Relaxed structures from a DFT study of SiH(NMe2)3 adsorbed on Si(100)-(2×1), with one Cl on each dimer atom

They can include metastable forms and reference structures, such as a clean host or a free molecule. Learned potentials proposed many of the starting structures, and made any amorphous part.

A slab (C6Cl8H35N3Si57), relaxed in r2SCAN+rVV10 with the first 32 atoms held:
109
Lattice="10.8715 0 0 0 10.8715 0 0 0 32" pbc="T T F"
H 0.805 0.805 5.004
H 6.24 0.804 5
H 1.913 1.913 5.004
H 7.35 1.914 5
H 3.523 3.523 5.004
H 8.958 3.522 5
H 4.63 4.63 5.004
H 10.068 4.632 5
H 0.804 6.24 5
H 6.241 6.241 5.004
H 7.348 7.348 5.004
H 1.914 7.35 5
H 3.522 8.958 5
H 8.959 8.959 5.004
H 4.632 10.068 5
H 10.066 10.066 5.004
Si 0 0 5.927
Si 5.436 0 5.927
Si 2.718 2.718 5.927
Si 8.154 2.718 5.927
Si 0 5.436 5.927
Si 5.436 5.436 5.927
Si 2.718 8.154 5.927
Si 8.154 8.154 5.927
Si 4.077 1.359 7.286
Si 9.513 1.359 7.286
Si 1.359 4.077 7.286
Si 6.795 4.077 7.286
Si 4.077 6.795 7.286
Si 9.513 6.795 7.286
Si 1.359 9.513 7.286
Si 6.795 9.513 7.286
Si 8.132 0.022 8.643
Si 5.458 2.696 8.641
Si 10.85 2.74 8.644
Si 8.176 5.414 8.643
Si 2.696 5.458 8.642
Si 0.022 8.132 8.641
Si 5.414 8.176 8.643
Si 2.738 10.851 8.644
Si 1.358 1.36 9.926
Si 4.076 4.075 9.92
Si 6.796 6.794 9.921
Si 9.515 9.514 9.92
Si 6.795 1.361 10.076
Si 9.513 4.077 10.079
Si 1.357 6.795 10.076
Si 4.076 9.514 10.076
Si 10.869 0 11.248
Si 2.718 2.721 11.247
Si 5.436 5.433 11.24
Si 8.157 8.154 11.24
Si 5.435 0.004 11.47
Si 8.153 2.718 11.476
Si 0.001 5.436 11.476
Si 2.715 8.155 11.471
Si 9.576 1.293 12.731
Si 4.013 1.427 12.726
Si 1.425 4.014 12.731
Si 6.728 4.143 12.726
Si 4.139 6.727 12.713
Si 9.447 6.862 12.726
Si 6.863 9.451 12.714
Si 1.292 9.578 12.726
Si 2.215 0.505 13.935
Si 0.503 2.215 13.94
Si 4.932 3.224 13.942
Si 3.224 4.937 13.942
Si 7.644 5.945 13.933
Si 5.934 7.656 13.916
Si 10.367 8.658 13.942
Si 8.653 10.366 13.942
Cl 5.424 8.165 15.842
Cl 2.714 0.009 15.87
Cl 0.009 2.709 15.877
Cl 5.427 2.726 15.879
Cl 2.747 5.452 15.879
Cl 8.13 5.458 15.876
Cl 10.864 8.164 15.879
Cl 8.139 10.842 15.879
H 3.326 8.223 17.731
H 5.342 10.261 17.735
H 5.651 6.126 17.881
H 7.432 7.856 17.882
H 1.884 9.124 18.238
H 4.511 0.858 18.282
H 6.275 0.745 18.385
H 1.93 7.362 18.397
C 5.343 0.171 18.497
C 2.538 8.274 18.485
C 5.395 6.448 18.897
C 7.116 8.127 18.896
H 7.325 9.185 19.05
H 4.334 6.263 19.061
N 5.7 7.857 19.08
H 5.965 5.816 19.595
H 7.735 7.549 19.598
N 3.104 8.393 19.81
N 5.244 10.469 19.82
Si 4.734 8.851 20.103
H 1.426 9.342 20.698
H 6.18 1.183 20.838
H 4.416 1.309 20.759
H 1.459 7.577 20.837
C 2.09 8.476 20.84
C 5.25 0.6 20.864
H 4.896 8.681 21.573
H 5.174 0.131 21.845
H 2.551 8.56 21.824

A slab (C6Cl8H35N3Si57), relaxed in r2SCAN+rVV10 with the first 32 atoms held:
109
Lattice="10.8715 0 0 0 10.8715 0 0 0 32" pbc="T T F"
H 0.805 0.805 5.004
H 6.24 0.804 5
H 1.913 1.913 5.004
H 7.35 1.914 5
H 3.523 3.523 5.004
H 8.958 3.522 5
H 4.63 4.63 5.004
H 10.068 4.632 5
H 0.804 6.24 5
H 6.241 6.241 5.004
H 7.348 7.348 5.004
H 1.914 7.35 5
H 3.522 8.958 5
H 8.959 8.959 5.004
H 4.632 10.068 5
H 10.066 10.066 5.004
Si 0 0 5.927
Si 5.436 0 5.927
Si 2.718 2.718 5.927
Si 8.154 2.718 5.927
Si 0 5.436 5.927
Si 5.436 5.436 5.927
Si 2.718 8.154 5.927
Si 8.154 8.154 5.927
Si 4.077 1.359 7.286
Si 9.513 1.359 7.286
Si 1.359 4.077 7.286
Si 6.795 4.077 7.286
Si 4.077 6.795 7.286
Si 9.513 6.795 7.286
Si 1.359 9.513 7.286
Si 6.795 9.513 7.286
Si 8.132 0.022 8.642
Si 5.457 2.697 8.643
Si 10.85 2.74 8.642
Si 8.175 5.415 8.644
Si 2.695 5.458 8.642
Si 0.022 8.133 8.643
Si 5.415 8.175 8.642
Si 2.74 10.85 8.644
Si 1.358 1.36 9.922
Si 4.075 4.078 9.921
Si 6.794 6.796 9.924
Si 9.513 9.513 9.922
Si 6.795 1.359 10.076
Si 9.514 4.076 10.078
Si 1.359 6.795 10.077
Si 4.078 9.511 10.077
Si -0.001 0.002 11.245
Si 2.716 2.72 11.243
Si 5.432 5.437 11.243
Si 8.155 8.155 11.245
Si 5.437 -0.001 11.473
Si 8.155 2.716 11.473
Si 0.002 5.435 11.475
Si 2.718 8.153 11.475
Si 9.578 1.293 12.729
Si 4.008 1.422 12.719
Si 1.427 4.013 12.729
Si 6.729 4.142 12.716
Si 4.141 6.729 12.73
Si 9.447 6.858 12.724
Si 6.863 9.45 12.727
Si 1.295 9.58 12.722
Si 2.213 0.505 13.939
Si 0.503 2.217 13.94
Si 4.936 3.214 13.928
Si 3.228 4.927 13.946
Si 7.646 5.937 13.931
Si 5.942 7.652 13.934
Si 10.373 8.653 13.933
Si 8.662 10.365 13.944
Cl 2.71 0.009 15.875
Cl 0.002 2.725 15.873
Cl 5.447 2.684 15.852
Cl 2.752 5.409 15.892
Cl 8.104 5.442 15.874
Cl 0.018 8.145 15.863
Cl 5.459 8.152 15.873
Cl 8.183 10.856 15.887
H 8.447 3.392 17.736
H 10.446 5.603 17.774
H 8.754 7.443 17.801
H 5.992 4.521 18.04
H 7.351 2.06 18.142
H 5.29 6.136 18.182
H 9.086 1.901 18.45
C 8.247 2.611 18.469
C 5.435 5.18 18.709
C 10.157 5.411 18.816
C 8.481 7.142 18.818
H 4.443 4.738 18.868
H 10.345 4.359 19.034
N 8.757 5.731 19.027
H 7.417 7.343 18.953
H 10.818 6.014 19.456
H 9.045 7.781 19.513
N 8.079 3.177 19.788
N 6.142 5.346 19.96
Si 7.77 4.83 20.119
H 5.322 7.223 20.505
H 6.819 1.653 20.557
H 8.553 1.419 20.842
C 7.76 2.175 20.785
C 5.46 6.204 20.9
H 4.464 5.811 21.14
H 8.069 5.031 21.565
H 7.66 2.634 21.769
H 6.028 6.277 21.828

A slab (C6Cl8H35N3Si57), relaxed in r2SCAN+rVV10 with the first 32 atoms held:
109
Lattice="10.8715 0 0 0 10.8715 0 0 0 32" pbc="T T F"
H 0.805 0.805 5.004
H 6.24 0.804 5
H 1.913 1.913 5.004
H 7.35 1.914 5
H 3.523 3.523 5.004
H 8.958 3.522 5
H 4.63 4.63 5.004
H 10.068 4.632 5
H 0.804 6.24 5
H 6.241 6.241 5.004
H 7.348 7.348 5.004
H 1.914 7.35 5
H 3.522 8.958 5
H 8.959 8.959 5.004
H 4.632 10.068 5
H 10.066 10.066 5.004
Si 0 0 5.927
Si 5.436 0 5.927
Si 2.718 2.718 5.927
Si 8.154 2.718 5.927
Si 0 5.436 5.927
Si 5.436 5.436 5.927
Si 2.718 8.154 5.927
Si 8.154 8.154 5.927
Si 4.077 1.359 7.286
Si 9.513 1.359 7.286
Si 1.359 4.077 7.286
Si 6.795 4.077 7.286
Si 4.077 6.795 7.286
Si 9.513 6.795 7.286
Si 1.359 9.513 7.286
Si 6.795 9.513 7.286
Si 8.133 0.021 8.643
Si 5.458 2.696 8.643
Si 10.85 2.74 8.643
Si 8.175 5.415 8.642
Si 2.696 5.458 8.642
Si 0.022 8.133 8.644
Si 5.414 8.176 8.643
Si 2.74 10.85 8.643
Si 1.359 1.358 9.922
Si 4.076 4.077 9.922
Si 6.795 6.795 9.922
Si 9.513 9.514 9.924
Si 6.795 1.357 10.077
Si 9.511 4.077 10.076
Si 1.362 6.795 10.077
Si 4.077 9.514 10.078
Si 0 0.002 11.247
Si 2.719 2.716 11.244
Si 5.433 5.437 11.243
Si 8.155 8.154 11.245
Si 5.435 0 11.477
Si 8.153 2.716 11.473
Si 0.001 5.435 11.471
Si 2.72 8.155 11.475
Si 9.579 1.297 12.729
Si 4.012 1.427 12.729
Si 1.424 4.01 12.721
Si 6.724 4.138 12.719
Si 4.145 6.732 12.727
Si 9.452 6.861 12.722
Si 6.861 9.446 12.727
Si 1.293 9.578 12.726
Si 2.215 0.502 13.939
Si 0.507 2.216 13.943
Si 4.925 3.229 13.943
Si 3.212 4.94 13.936
Si 7.658 5.927 13.924
Si 5.952 7.641 13.939
Si 10.367 8.66 13.939
Si 8.658 10.369 13.936
Cl 8.166 5.392 15.848
Cl 0.028 2.716 15.883
Cl 5.413 2.742 15.884
Cl 2.675 5.459 15.853
Cl 5.49 8.119 15.89
Cl 10.84 8.181 15.883
Cl 2.715 10.868 15.874
Cl 8.164 10.865 15.875
H 3.1 8.121 17.476
H 0.038 5.642 17.744
H 8.915 6.909 18.099
H 4.064 6.026 18.317
H 1.651 8.766 18.258
C 2.552 8.178 18.425
H 8.849 8.635 18.465
H 10.406 3.648 18.842
N 2.218 6.857 18.921
C 9.103 7.649 18.877
Si 0.616 6.24 18.978
H 3.189 8.717 19.141
C 3.401 6.064 19.192
N 10.489 7.606 19.293
H 3.125 5.043 19.453
H 8.414 7.451 19.711
C 10.791 3.688 19.861
H 0.569 2.815 20.012
H 3.982 6.491 20.022
H 10.618 9.598 19.966
N 0.644 4.92 20.076
C 10.787 8.575 20.327
H 9.939 3.588 20.549
H 0.958 8.495 20.637
H 10.155 8.431 21.215
C 1.156 5.053 21.423
H 1.694 5.997 21.534
H 1.854 4.24 21.666
H 0.351 5.03 22.17
